Relaxed point defects in SrLaSbS4 (Pnma)

Each is one defect in a periodic cell, named by the atoms that it adds and removes. Nearby atoms may have rearranged, and its site needn't be the most stable one. Unless it was free, the lattice is the bulk crystal's, which may come from another functional.

S in place of one La atom (La11S49Sb12Sr12, charge -3), loosely relaxed in r2SCAN+rVV10:
84
Lattice="11.6754 0 0 0 12.3022 0 0 0 14.6252" pbc="T T T"
S 2.013 3.02 0.083
S 2.047 7.123 0.127
S 2.026 11.351 0.074
S 5.196 3.086 1.333
S 5.201 7.194 1.34
S 5.195 11.285 1.306
La 7.15 1.029 1.41
La 7.17 5.137 1.42
La 7.169 9.231 1.389
Sb 10.909 7.16 1.523
Sb 10.902 2.984 1.593
Sb 10.916 11.318 1.595
Sr 3.137 5.139 2.249
Sr 3.112 9.239 2.197
Sr 3.088 1.058 2.298
S 8.697 3.075 2.848
S 8.736 7.164 2.827
S 8.694 11.27 2.812
S 0.071 1.004 3.035
S 0.139 5.104 2.98
S 0.152 9.301 2.966
S 6.004 1.011 4.239
S 6.004 5.222 4.212
S 5.943 9.254 4.22
S 2.893 11.287 4.337
S 2.875 3.087 4.437
S 2.81 7.239 4.452
Sr 9.071 1.023 5.11
Sr 8.953 5.128 5.129
Sr 8.803 9.09 5.102
Sb 5.016 11.321 5.615
Sb 5.021 3.124 5.667
Sb 5.016 7.21 5.674
La 1.288 5.049 5.847
S 11.078 7.208 5.907
La 1.227 9.55 5.917
S 10.951 3.142 5.993
S 10.571 11.039 5.97
S 1.624 0.134 6.857
S 7.861 7.146 7.177
S 7.81 2.911 7.285
S 3.849 5.124 7.382
S 3.858 9.168 7.425
S 7.655 11.457 7.357
S 4.403 1.223 7.63
S 0.748 0.97 8.585
La 10.353 3.069 8.715
S 0.656 5.137 8.664
La 10.345 7.192 8.67
S 0.632 9.218 8.724
La 10.318 11.269 8.738
Sb 6.625 1.118 8.85
Sb 6.54 9.324 8.917
Sb 6.556 5.161 8.97
Sr 2.832 11.288 9.32
Sr 2.807 3.111 9.429
Sr 2.722 7.188 9.446
S 8.817 5.149 10.162
S 8.79 9.223 10.17
S 9.093 1.033 10.289
S 5.685 3.266 10.44
S 5.671 7.174 10.359
S 5.671 11.173 10.399
S 11.593 3.106 11.549
S 11.525 7.177 11.59
S 11.53 11.214 11.631
S 2.96 1.03 11.69
S 2.944 5.142 11.734
S 2.931 9.221 11.729
Sr 8.568 3.084 12.383
Sr 8.538 7.183 12.401
Sr 8.557 11.291 12.4
Sb 0.807 1.019 13.031
Sb 0.765 5.124 13.003
Sb 0.746 9.229 13.006
La 4.485 11.28 13.149
S 6.454 1.038 13.224
La 4.492 3.088 13.176
La 4.484 7.181 13.187
S 6.463 5.143 13.285
S 6.449 9.225 13.252
S 9.61 1.091 14.471
S 9.641 5.197 14.483
S 9.614 9.157 14.463

S in place of one La atom (La11S49Sb12Sr12, charge -5), loosely relaxed in r2SCAN+rVV10:
84
Lattice="11.6754 0 0 0 12.3022 0 0 0 14.6252" pbc="T T T"
S 2.011 3.118 0.136
S 2.035 11.252 0.099
S 2.131 7.201 0.192
S 5.246 7.176 1.339
S 5.237 11.287 1.308
La 7.182 1.018 1.407
S 5.218 3.065 1.352
La 7.182 5.109 1.428
La 7.191 9.224 1.38
Sb 10.924 2.907 1.469
Sb 10.94 11.289 1.509
Sb 10.954 7.127 1.561
Sr 3.041 1.055 2.193
Sr 3.142 5.123 2.226
Sr 3.159 9.243 2.183
S 8.742 3.05 2.833
S 8.757 7.125 2.801
S 8.718 11.25 2.772
S 0.167 9.276 2.922
S 0.078 0.981 2.968
S 0.146 5.116 2.974
S 6.052 1.027 4.241
S 6.04 5.179 4.21
S 5.947 9.238 4.196
S 2.938 11.306 4.248
S 2.874 3.067 4.406
S 2.824 7.227 4.439
Sr 9.093 0.988 5.104
Sr 8.989 5.063 5.126
Sr 8.761 8.962 5.063
Sb 5.034 3.119 5.618
Sb 4.992 11.348 5.587
Sb 5.005 7.238 5.679
La 1.29 5.045 5.84
S 11.077 7.166 5.877
La 1.229 9.62 5.896
S 10.447 10.907 5.872
S 10.985 3.085 6.068
S 1.277 12.101 7.138
S 7.865 7.094 7.158
S 7.807 2.931 7.3
S 3.843 5.145 7.35
S 3.874 9.149 7.382
S 7.73 11.573 7.371
S 4.325 1.146 7.556
La 10.356 7.196 8.639
La 10.629 11.39 8.625
S 0.688 5.135 8.662
S 0.668 9.095 8.73
Sb 6.632 1.066 8.823
La 10.363 3.099 8.814
Sb 6.551 5.161 8.946
Sb 6.612 9.324 8.906
Sr 2.852 11.305 9.33
Sr 2.915 3.123 9.376
Sr 2.746 7.182 9.449
S 0.702 1.168 9.701
S 8.843 9.251 10.1
S 8.781 5.184 10.15
S 9.013 1.048 10.3
S 5.703 7.223 10.344
S 5.727 11.139 10.405
S 5.682 3.333 10.468
S 11.495 7.198 11.641
S 11.425 10.987 11.618
S 3.166 1.061 11.696
S 11.311 3.528 11.68
S 2.919 9.221 11.745
S 2.886 5.152 11.77
Sb 0.655 1.125 12.231
Sr 8.499 11.278 12.329
Sr 8.439 3.114 12.38
Sr 8.545 7.208 12.391
Sb 0.711 5.256 13.127
Sb 0.764 9.224 13.104
S 6.429 1.036 13.25
La 4.456 3.126 13.224
La 4.479 7.189 13.186
La 4.46 11.264 13.189
S 6.448 5.175 13.299
S 6.447 9.218 13.251
S 9.614 1.115 14.446
S 9.602 9.192 14.443
S 9.604 5.191 14.485

S in place of one La atom (La11S49Sb12Sr12, charge -2, atomic moments summing to 0.7 μB), loosely relaxed in r2SCAN+rVV10:
84
Lattice="11.6754 0 0 0 12.3022 0 0 0 14.6252" pbc="T T T"
S 2.009 3.03 0.066
S 2.018 7.12 0.099
S 2.018 11.34 0.075
S 5.194 3.09 1.326
S 5.19 7.187 1.343
S 5.193 11.279 1.317
La 7.146 1.026 1.416
La 7.166 5.141 1.418
La 7.166 9.23 1.398
Sb 10.895 7.147 1.548
Sb 10.898 2.979 1.591
Sb 10.922 11.322 1.611
Sr 3.115 5.135 2.222
Sr 3.094 9.24 2.183
Sr 3.085 1.051 2.289
S 8.695 3.084 2.844
S 8.7 11.278 2.836
S 8.719 7.181 2.852
S 0.075 1.018 3.038
S 0.13 5.112 2.993
S 0.138 9.307 3.004
S 6.004 1.018 4.234
S 6.002 5.174 4.239
S 6.002 9.23 4.234
S 2.861 3.095 4.411
S 2.839 7.23 4.445
S 2.902 11.284 4.356
Sr 9.08 1.054 5.1
Sr 8.965 5.151 5.119
Sr 8.931 9.188 5.108
Sb 4.999 3.135 5.635
Sb 5.056 11.293 5.586
Sb 5.037 7.202 5.688
La 1.292 5.049 5.849
S 11.102 7.227 5.923
La 1.304 9.464 5.923
S 10.947 3.155 6.002
S 10.79 11.198 6.011
S 1.63 0.287 6.845
S 7.885 7.18 7.161
S 7.784 2.91 7.271
S 7.72 11.405 7.312
S 3.842 5.127 7.38
S 3.859 9.169 7.424
S 4.223 1.092 7.613
S 0.748 0.981 8.62
La 10.316 3.097 8.706
S 0.647 5.132 8.667
La 10.348 7.193 8.684
S 0.638 9.233 8.719
Sb 6.601 1.071 8.821
La 10.286 11.239 8.769
Sb 6.56 5.152 8.945
Sb 6.552 9.289 8.914
Sr 2.792 3.111 9.439
Sr 2.82 11.256 9.372
Sr 2.71 7.181 9.457
S 8.953 1.034 10.229
S 8.802 5.153 10.161
S 8.776 9.206 10.186
S 5.663 7.163 10.343
S 5.698 3.208 10.391
S 5.692 11.187 10.386
S 11.571 3.072 11.531
S 11.527 7.181 11.582
S 11.506 11.239 11.619
S 2.957 1.022 11.7
S 2.949 5.136 11.725
S 2.929 9.221 11.732
Sr 8.565 3.085 12.393
Sr 8.543 7.182 12.42
Sr 8.545 11.285 12.424
Sb 0.805 1.027 13.04
Sb 0.762 5.118 12.991
Sb 0.729 9.233 13
S 6.453 1.035 13.235
La 4.496 3.082 13.168
La 4.485 7.179 13.184
La 4.488 11.276 13.16
S 6.462 5.136 13.274
S 6.445 9.219 13.254
S 9.613 1.095 14.481
S 9.646 5.207 14.494
S 9.617 9.173 14.47

S in place of one La atom (La11S49Sb12Sr12, charge -4, atomic moments summing to 0.6 μB), relaxed in r2SCAN+rVV10:
84
Lattice="11.6754 0 0 0 12.3022 0 0 0 14.6252" pbc="T T T"
S 2.001 3.084 0.112
S 2.02 11.242 0.096
S 2.11 7.194 0.175
S 5.212 3.078 1.348
S 5.235 7.179 1.342
S 5.23 11.286 1.317
La 7.171 1.03 1.417
La 7.18 5.128 1.429
La 7.187 9.227 1.399
Sb 10.918 2.896 1.476
Sb 10.948 11.285 1.545
Sb 10.93 7.11 1.578
Sr 3.043 1.042 2.208
Sr 3.116 5.116 2.196
Sr 3.141 9.241 2.165
S 8.732 3.069 2.83
S 8.722 11.27 2.818
S 8.75 7.161 2.856
S 0.08 0.998 2.983
S 0.143 5.131 2.988
S 0.157 9.284 2.969
S 6.041 1.034 4.238
S 6.034 5.166 4.236
S 6.019 9.215 4.228
S 2.96 11.274 4.278
S 2.866 3.073 4.392
S 2.863 7.211 4.427
Sr 9.074 1.055 5.102
Sr 8.997 5.103 5.123
Sr 8.888 9.113 5.099
Sb 5.013 3.115 5.616
Sb 5.028 11.331 5.587
Sb 5.048 7.223 5.674
La 1.296 5.041 5.837
S 11.104 7.206 5.896
La 1.327 9.476 5.881
S 10.717 11.105 5.877
S 10.972 3.115 6.067
S 1.066 12.162 7.002
S 7.905 7.143 7.139
S 7.792 2.939 7.296
S 7.81 11.509 7.319
S 3.84 5.139 7.355
S 3.864 9.175 7.388
S 4.226 1.075 7.548
S 0.686 5.125 8.66
La 10.368 7.181 8.669
S 0.662 9.126 8.709
La 10.542 11.371 8.712
Sb 6.615 1.028 8.804
La 10.351 3.1 8.804
Sb 6.568 5.138 8.921
Sb 6.609 9.282 8.915
Sr 2.808 11.29 9.297
Sr 2.906 3.115 9.371
Sr 2.732 7.178 9.46
S 0.674 1.146 9.678
S 8.829 9.237 10.121
S 8.779 5.174 10.151
S 8.945 1.044 10.283
S 5.693 7.208 10.331
S 5.707 3.273 10.42
S 5.696 11.14 10.373
S 11.5 7.186 11.632
S 11.405 10.986 11.629
S 3.17 1.046 11.661
S 11.313 3.5 11.667
S 2.914 9.229 11.738
S 2.898 5.143 11.753
Sb 0.674 1.116 12.23
Sr 8.444 3.11 12.388
Sr 8.551 7.207 12.408
Sr 8.495 11.277 12.363
Sb 0.724 5.238 13.115
Sb 0.762 9.216 13.11
La 4.448 3.117 13.215
La 4.477 7.187 13.184
La 4.454 11.265 13.189
S 6.426 1.034 13.255
S 6.446 5.165 13.286
S 6.441 9.222 13.253
S 9.616 1.125 14.466
S 9.615 5.222 14.499
S 9.599 9.21 14.462

S in place of one Sb atom (La12S49Sb11Sr12, charge +1), loosely relaxed in r2SCAN+rVV10:
84
Lattice="11.6754 0 0 0 12.3022 0 0 0 14.6252" pbc="T T T"
S 2.036 3.313 0.127
S 2.036 11.022 0.125
S 5.151 7.17 1.298
S 5.203 3.066 1.372
La 7.17 5.116 1.441
La 7.164 9.228 1.439
S 5.201 11.282 1.372
La 7.173 1.021 1.46
Sb 10.891 3.05 1.555
Sb 10.889 11.284 1.559
Sb 10.886 7.17 1.705
Sr 3.046 1.023 2.117
Sr 3.158 5.111 2.253
Sr 3.158 9.233 2.252
S 8.725 3.086 2.889
S 8.685 7.174 2.916
S 8.722 11.257 2.89
S 0.146 1.023 3.009
S 0.142 5.156 3.051
S 0.138 9.198 3.053
S 5.986 1.024 4.291
S 5.969 5.132 4.27
S 5.972 9.223 4.27
S 2.882 3.067 4.421
S 2.878 11.281 4.422
S 2.872 7.175 4.458
Sr 8.936 1.022 5.121
Sr 8.937 5.124 5.152
Sr 8.941 9.22 5.153
Sb 5.076 3.07 5.701
Sb 5.056 7.173 5.726
Sb 5.075 11.273 5.698
La 1.323 1.026 5.83
S 11.026 3.075 5.935
La 1.318 5.12 5.884
La 1.318 9.228 5.888
S 11.028 11.278 5.938
S 11.027 7.174 6.029
S 7.838 3.107 7.213
S 7.836 11.226 7.215
S 7.836 7.17 7.315
S 3.822 1.03 7.384
S 3.838 5.149 7.408
S 3.838 9.209 7.411
S 0.641 1.023 8.614
La 10.32 3.049 8.698
S 0.625 5.082 8.698
S 0.625 9.269 8.703
La 10.319 11.302 8.701
La 10.362 7.177 8.832
Sb 6.565 1.027 8.949
Sb 6.641 5.125 8.935
Sb 6.645 9.232 8.934
Sr 2.764 3.09 9.399
Sr 2.767 11.263 9.399
Sr 2.722 7.176 9.485
S 8.779 1.025 10.197
S 8.833 5.078 10.25
S 5.716 7.17 10.348
S 8.834 9.274 10.255
S 5.649 3.017 10.373
S 5.651 11.329 10.372
S 11.647 2.764 11.594
S 11.568 7.167 11.59
S 11.643 11.591 11.595
S 2.767 1.025 11.733
S 2.983 5.121 11.715
S 2.986 9.228 11.715
S 0.755 1.023 12.43
Sr 8.54 3.034 12.483
Sr 8.644 7.175 12.5
Sr 8.544 11.319 12.487
Sb 0.876 5.183 13.109
La 4.575 7.175 13.118
Sb 0.882 9.159 13.114
La 4.482 3.109 13.229
La 4.484 11.242 13.229
S 6.41 1.025 13.285
S 6.487 5.106 13.271
S 6.488 9.243 13.268
S 9.671 5.076 14.527
S 9.667 9.28 14.53
S 9.646 1.031 14.564
S 1.916 7.178 14.559

Sr in place of one S atom (La12S47Sb12Sr13, charge +2), relaxed in r2SCAN+rVV10:
84
Lattice="11.6754 0 0 0 12.3022 0 0 0 14.6252" pbc="T T T"
S 1.992 2.968 0.039
S 1.996 11.39 0.029
S 1.992 7.191 0.176
La 7.191 1.016 1.319
S 5.208 3.063 1.311
S 5.205 11.275 1.304
La 7.163 5.127 1.436
S 5.198 7.166 1.384
La 7.16 9.205 1.436
Sb 10.896 3.111 1.562
Sb 10.94 7.173 1.623
Sb 10.888 11.232 1.559
Sr 3.106 1.02 2.084
Sr 3.121 5.13 2.195
Sr 3.133 9.21 2.208
S 8.701 3.062 2.83
S 8.733 7.165 2.842
S 8.699 11.275 2.831
S 0.106 1.023 2.992
S 0.145 5.1 3.029
S 0.145 9.241 3.029
S 6.024 1.023 4.193
S 6.023 5.181 4.298
S 6.028 9.132 4.284
S 2.885 3.036 4.37
S 2.898 7.165 4.44
S 2.879 11.313 4.372
Sr 9.081 1.018 4.976
Sr 9.012 5.157 5.041
Sr 9.008 9.177 5.036
Sb 5.249 7.178 5.587
La 1.28 1.019 5.677
Sb 4.999 2.806 5.659
Sb 4.961 11.583 5.704
La 1.386 5.126 5.892
S 11.079 7.171 5.909
La 1.384 9.213 5.885
S 11.07 3.085 5.961
S 11.067 11.26 5.964
S 7.829 7.177 7.027
S 7.97 2.904 7.169
S 7.97 11.436 7.177
S 3.679 4.775 7.596
S 3.695 9.523 7.57
S 1.094 1.03 8.526
Sb 7.239 1.013 8.566
S 0.501 5.259 8.644
S 0.513 9.09 8.643
Sr 4.188 1.089 8.72
La 10.428 3.118 8.744
La 10.126 7.178 8.651
La 10.441 11.232 8.75
Sb 6.382 5.118 8.874
Sb 6.384 9.238 8.861
Sr 2.716 7.171 9.437
Sr 2.293 3.439 9.916
Sr 2.335 10.924 9.876
S 8.681 5.073 10.096
S 8.683 9.285 10.097
S 9.024 1.023 10.22
S 5.49 11.182 10.24
S 5.514 3.194 10.278
S 5.634 7.178 10.268
S 11.507 3.187 11.587
S 11.481 7.174 11.633
S 11.527 11.176 11.577
S 2.991 1.03 11.663
S 2.924 5.276 11.908
S 2.926 9.084 11.892
Sr 8.587 3.128 12.448
Sr 8.538 7.176 12.385
Sr 8.603 11.224 12.453
Sb 0.814 1.013 13.108
La 4.532 3.092 13.146
Sb 0.682 5.213 13.105
Sb 0.694 9.131 13.1
La 4.535 11.265 13.134
S 6.506 1.024 13.162
S 6.486 9.218 13.248
S 6.483 5.14 13.253
La 4.527 7.181 13.281
S 9.734 1.015 14.446
S 9.655 5.126 14.517
S 9.657 9.219 14.523

Sr in place of one S atom (La12S47Sb12Sr13, charge +4), loosely relaxed in r2SCAN+rVV10:
84
Lattice="11.6754 0 0 0 12.3022 0 0 0 14.6252" pbc="T T T"
S 2.114 7.176 0.174
S 2.328 2.994 0.327
S 2.327 11.37 0.324
La 7.372 1.024 1.237
S 5.41 3.058 1.272
S 5.41 11.295 1.269
La 7.285 5.122 1.387
S 5.328 7.178 1.425
La 7.287 9.229 1.382
Sb 10.963 3.189 1.558
Sb 10.96 7.185 1.562
Sb 10.968 11.184 1.56
Sr 3.318 5.114 2.287
Sr 3.315 9.238 2.282
Sr 3.514 1.024 2.395
S 0.308 1.022 2.832
S 8.827 3.059 2.808
S 8.828 11.295 2.806
S 8.765 7.177 2.865
S 0.247 5.097 2.953
S 0.245 9.26 2.951
S 6.042 1.027 4.224
S 5.978 4.923 4.31
S 5.973 9.436 4.306
S 2.858 7.177 4.385
S 2.943 3.035 4.524
S 2.943 11.316 4.522
Sr 8.915 1.024 5.087
Sr 8.929 5.129 5.068
Sr 8.925 9.222 5.067
La 1.156 1.024 5.614
Sb 5.232 3.059 5.687
Sb 5.225 11.289 5.693
S 11.019 3.092 5.835
La 1.323 5.147 5.79
La 1.32 9.207 5.787
S 11.015 11.262 5.835
Sb 4.897 7.179 5.877
S 10.981 7.176 5.866
S 7.854 3.112 7.11
S 7.85 11.233 7.115
S 7.754 7.18 7.184
S 3.833 5.286 7.361
S 3.836 9.08 7.357
S 0.637 5.194 8.524
S 0.639 9.156 8.52
S 0.821 1.023 8.582
La 10.304 3.193 8.57
La 10.3 7.175 8.629
La 10.304 11.155 8.568
Sb 6.586 5.201 8.829
Sb 6.592 9.14 8.828
Sb 6.576 1.02 8.885
Sr 2.723 7.178 9.508
Sr 2.59 3.264 9.648
Sr 2.591 11.09 9.646
S 8.84 1.023 10.065
S 8.752 5.151 10.078
S 8.754 9.197 10.08
S 5.595 2.999 10.206
S 5.593 11.355 10.206
S 5.697 7.17 10.301
Sr 11.473 1.019 11.438
S 11.442 3.698 11.38
S 11.441 10.643 11.375
S 11.64 7.174 11.656
S 3.027 5.165 11.811
S 3.027 9.191 11.811
S 2.836 1.028 11.879
Sr 8.583 3.192 12.389
Sr 8.591 7.175 12.376
Sr 8.584 11.159 12.39
S 6.561 1.028 13.1
La 4.662 3.069 13.127
Sb 0.803 5.26 13.059
Sb 0.803 9.088 13.059
La 4.662 11.291 13.124
S 6.543 5.154 13.224
La 4.564 7.178 13.243
S 6.541 9.202 13.221
Sb 1.351 1.032 14.012
S 9.736 1.021 14.205
S 9.742 5.192 14.498
S 9.743 9.146 14.493

Sr in place of one S atom (La12S47Sb12Sr13, charge -2), loosely relaxed in r2SCAN+rVV10:
84
Lattice="11.6754 0 0 0 12.3022 0 0 0 14.6252" pbc="T T T"
S 2.336 3.167 0.111
S 2.166 7.204 0.108
S 2.326 11.31 0.222
La 7.323 1.04 1.188
S 5.384 3.041 1.204
S 5.272 7.174 1.231
La 7.223 9.198 1.333
S 5.386 11.331 1.255
La 7.219 5.165 1.373
Sb 10.917 7.045 1.468
Sb 10.894 11.174 1.68
Sb 10.97 2.947 1.782
Sr 3.29 5.094 2.233
Sr 3.276 9.223 2.183
Sr 3.441 1.074 2.309
S 8.671 3.071 2.83
S 8.807 7.182 2.795
S 8.663 11.268 2.825
S 0.168 5.118 2.951
S 0.177 9.283 2.982
S 11.413 0.976 3.308
S 6.032 5.135 4.128
S 6.061 9.071 4.068
S 2.663 3.056 4.26
S 2.919 7.19 4.33
S 2.88 11.271 4.373
S 5.838 1.128 4.523
Sr 8.937 5.125 5.035
Sr 8.979 9.219 5.025
Sr 8.923 1.053 5.095
Sb 5.268 7.058 5.433
La 1.306 1.093 5.699
Sb 5.024 11.228 5.749
La 1.461 5.12 5.791
S 11.099 7.158 5.792
La 1.35 9.218 5.792
S 11.044 11.278 5.929
S 11.032 3.141 5.951
Sb 4.596 1.703 6.605
S 7.935 7.184 6.952
S 7.847 11.452 7.149
S 7.94 2.94 7.211
S 3.76 9.313 7.354
S 3.816 5.244 7.455
La 10.312 7.188 8.545
S 0.627 9.19 8.546
S 0.914 1.054 8.567
Sb 6.685 1.139 8.56
S 0.651 5.22 8.553
La 10.394 3.161 8.711
Sb 6.482 5.191 8.715
La 10.357 11.252 8.676
Sb 6.51 9.204 8.801
Sr 2.825 3.292 9.42
Sr 2.728 7.218 9.382
Sr 2.813 11.161 9.436
S 8.733 5.229 9.998
S 8.734 9.191 10.001
S 5.716 3.28 10.175
S 5.682 7.188 10.218
S 5.69 11.096 10.203
S 9.265 1.045 10.271
S 3.238 1.051 11.448
S 11.366 10.69 11.416
Sr 0.356 1.043 11.538
S 11.376 3.705 11.456
S 11.605 7.205 11.619
S 2.988 5.197 11.695
S 2.977 9.222 11.712
Sr 8.569 3.167 12.262
Sr 8.598 7.2 12.311
Sr 8.577 11.241 12.29
S 6.56 1.04 13.047
La 4.61 3.074 12.994
Sb 0.824 5.259 13.026
Sb 0.8 9.133 13.016
La 4.589 11.33 13.022
La 4.551 7.197 13.124
S 6.544 5.168 13.17
S 6.529 9.227 13.156
S 9.648 1.095 14.249
S 9.711 5.28 14.477
S 9.712 9.277 14.492
Sb 0.9 1.083 14.576

Sr in place of one S atom (La12S47Sb12Sr13, charge -4), loosely relaxed in r2SCAN+rVV10:
84
Lattice="11.6754 0 0 0 12.3022 0 0 0 14.6252" pbc="T T T"
S 2.333 3.207 0.092
S 2.184 7.211 0.104
S 2.312 11.338 0.201
S 5.381 3.086 1.166
S 5.274 7.168 1.213
S 5.36 11.233 1.156
La 7.264 0.996 1.301
La 7.245 9.17 1.319
La 7.232 5.163 1.375
Sb 10.953 7.005 1.488
Sb 10.922 11.12 1.645
Sb 10.983 2.888 1.785
Sr 3.309 5.097 2.246
Sr 3.283 9.236 2.18
Sr 3.508 1.091 2.31
S 8.689 3.1 2.837
S 8.835 7.168 2.799
S 8.732 11.204 2.8
S 0.211 5.132 2.945
S 0.226 9.257 2.976
S 11.395 0.956 3.325
S 6.088 0.967 3.996
S 6.117 9.068 4.027
S 6.046 5.167 4.116
S 2.65 3.054 4.247
S 2.933 7.206 4.334
S 2.876 11.335 4.33
Sr 9 9.214 5.029
Sr 8.88 1.062 5.089
Sr 8.932 5.124 5.062
Sb 5.284 7.11 5.42
Sb 5.159 11.52 5.52
La 1.312 1.105 5.741
La 1.496 5.107 5.802
S 11.145 7.179 5.81
La 1.424 9.251 5.826
S 11.022 3.158 5.946
S 11.049 11.262 5.93
S 7.948 7.189 6.975
S 7.826 11.459 7.14
Sb 4.171 1.28 7.21
S 7.853 3.019 7.207
S 3.815 9.279 7.388
S 3.846 5.252 7.456
S 0.729 1.067 8.626
S 0.654 5.199 8.557
La 10.345 7.192 8.556
S 0.631 9.222 8.562
Sb 6.547 1.122 8.654
La 10.331 3.167 8.691
Sb 6.49 5.149 8.674
La 10.327 11.271 8.669
Sb 6.482 9.199 8.781
Sr 2.88 11.256 9.35
Sr 2.819 3.257 9.405
Sr 2.757 7.237 9.357
S 8.733 5.237 10.004
S 8.744 9.183 9.99
S 5.739 3.285 10.224
S 5.682 7.199 10.215
S 9.22 1.059 10.309
S 5.754 11.093 10.264
S 11.329 10.699 11.448
S 3.2 1.062 11.5
S 11.358 3.709 11.471
Sr 0.318 1.046 11.557
S 11.602 7.212 11.608
S 2.984 5.201 11.684
S 2.967 9.241 11.689
Sr 8.558 3.167 12.305
Sr 8.594 7.206 12.292
Sr 8.542 11.248 12.298
La 4.61 3.084 12.992
Sb 0.825 5.259 13.015
Sb 0.797 9.148 12.998
La 4.584 11.322 12.999
S 6.541 1.041 13.093
La 4.55 7.203 13.099
S 6.548 5.185 13.171
S 6.54 9.201 13.152
S 9.628 1.112 14.323
S 9.709 5.296 14.465
S 9.724 9.299 14.469
Sb 0.91 1.12 14.558

Sr in place of one S atom (La12S47Sb12Sr13, charge +3, atomic moments summing to 0.5 μB), loosely relaxed in r2SCAN+rVV10:
84
Lattice="11.6754 0 0 0 12.3022 0 0 0 14.6252" pbc="T T T"
S 2.132 7.177 0.176
S 2.339 3.009 0.342
S 2.338 11.358 0.339
La 7.377 1.021 1.237
S 5.418 3.062 1.285
S 5.417 11.291 1.282
La 7.285 5.133 1.392
S 5.327 7.177 1.396
La 7.285 9.22 1.387
Sb 10.952 7.188 1.543
Sb 10.964 3.197 1.563
Sb 10.969 11.179 1.566
Sr 3.325 5.121 2.301
Sr 3.322 9.23 2.295
Sr 3.529 1.024 2.414
S 0.327 1.021 2.817
S 8.825 3.059 2.815
S 8.827 11.292 2.816
S 8.777 7.178 2.868
S 0.249 5.091 2.956
S 0.246 9.266 2.954
S 6.029 1.029 4.254
S 5.968 5.009 4.294
S 5.966 9.351 4.289
S 2.866 7.178 4.403
S 2.936 3.036 4.524
S 2.934 11.316 4.519
Sr 8.905 1.024 5.101
Sr 8.919 5.128 5.08
Sr 8.917 9.222 5.082
La 1.175 1.025 5.643
Sb 5.229 3.074 5.716
Sb 5.217 11.275 5.72
La 1.325 5.134 5.802
Sb 4.963 7.179 5.822
La 1.321 9.22 5.8
S 11.009 3.079 5.852
S 10.993 7.175 5.859
S 11.004 11.276 5.852
S 7.815 3.088 7.104
S 7.808 11.257 7.109
S 7.767 7.179 7.16
S 3.826 5.246 7.368
S 3.828 9.125 7.363
S 0.628 5.182 8.532
S 0.631 9.166 8.529
S 0.852 1.021 8.585
La 10.289 3.153 8.602
La 10.305 7.177 8.621
La 10.288 11.19 8.601
Sb 6.375 1.019 8.76
Sb 6.562 5.187 8.834
Sb 6.57 9.154 8.829
Sr 2.719 7.179 9.486
Sr 2.649 3.251 9.587
Sr 2.653 11.102 9.585
S 8.964 1.021 10.092
S 8.746 5.158 10.065
S 8.746 9.189 10.069
S 5.603 3.035 10.229
S 5.605 11.316 10.23
S 5.684 7.17 10.295
S 11.433 3.707 11.394
S 11.428 10.635 11.392
Sr 11.523 1.019 11.457
S 11.639 7.174 11.653
S 3.022 5.159 11.792
S 3.021 9.198 11.795
S 2.851 1.026 11.906
Sr 8.57 3.154 12.334
Sr 8.564 11.198 12.336
Sr 8.594 7.174 12.367
Sb 0.808 5.254 13.044
Sb 0.806 9.093 13.049
S 6.544 1.031 13.11
La 4.657 3.076 13.127
La 4.66 11.284 13.125
S 6.548 5.15 13.222
La 4.561 7.178 13.225
S 6.548 9.202 13.219
Sb 1.362 1.034 14.058
S 9.728 1.019 14.212
S 9.738 5.198 14.503
S 9.738 9.135 14.497

Sr in place of one S atom (La12S47Sb12Sr13, charge -1, atomic moments summing to 0.5 μB), loosely relaxed in r2SCAN+rVV10:
84
Lattice="11.6754 0 0 0 12.3022 0 0 0 14.6252" pbc="T T T"
S 2.158 7.201 0.123
S 2.309 3.043 0.243
S 2.326 11.347 0.288
La 7.34 1.039 1.147
S 5.4 3.045 1.214
S 5.268 7.18 1.237
S 5.392 11.338 1.26
La 7.213 5.175 1.375
La 7.211 9.206 1.362
Sb 10.901 7.091 1.461
Sb 10.867 11.071 1.592
Sb 10.954 3.14 1.71
Sr 3.286 9.212 2.223
Sr 3.314 5.107 2.27
Sr 3.494 1.087 2.392
S 8.727 3.071 2.811
S 8.8 7.184 2.8
S 8.712 11.299 2.815
S 0.05 1.051 3.042
S 0.163 5.14 2.958
S 0.176 9.252 2.96
S 6.039 5.143 4.128
S 6.064 9.064 4.074
S 2.712 3.106 4.319
S 2.907 7.187 4.351
S 2.894 11.27 4.393
S 5.867 1.12 4.53
Sr 8.96 9.226 5.039
Sr 8.98 1.055 5.071
Sr 8.925 5.132 5.055
Sb 5.276 7.058 5.448
La 1.312 1.104 5.669
La 1.46 5.133 5.827
S 11.092 7.169 5.79
La 1.357 9.224 5.805
Sb 5.043 11.226 5.767
S 11.038 3.134 5.91
S 11.054 11.298 5.877
Sb 4.589 1.717 6.592
S 7.909 7.18 6.962
S 7.856 11.449 7.125
S 7.948 2.94 7.196
S 3.764 9.318 7.382
S 3.824 5.241 7.482
Sb 6.704 1.143 8.538
La 10.304 7.173 8.534
S 0.619 9.183 8.548
S 0.918 1.057 8.569
S 0.651 5.22 8.573
La 10.358 11.242 8.632
La 10.398 3.176 8.674
Sb 6.458 5.177 8.721
Sb 6.493 9.205 8.814
Sr 2.816 3.287 9.446
Sr 2.734 7.217 9.395
Sr 2.797 11.163 9.46
S 8.729 5.212 9.987
S 8.74 9.185 9.986
S 9.274 1.045 10.229
S 5.708 3.256 10.195
S 5.683 7.181 10.23
S 5.68 11.101 10.222
S 11.361 10.677 11.425
Sr 0.276 1.041 11.504
S 3.163 1.046 11.539
S 11.356 3.705 11.467
S 11.585 7.198 11.647
S 2.969 5.182 11.732
S 2.971 9.219 11.731
Sr 8.526 3.16 12.233
Sr 8.536 11.236 12.241
Sr 8.545 7.183 12.273
S 6.525 1.042 13.034
La 4.588 3.071 13.025
Sb 0.787 5.263 13.03
Sb 0.799 9.126 13.014
La 4.593 11.32 13.035
La 4.542 7.189 13.134
S 6.521 5.158 13.181
S 6.527 9.22 13.185
S 9.64 1.048 14.18
Sb 0.913 1.028 14.519
S 9.689 5.276 14.478
S 9.697 9.263 14.508
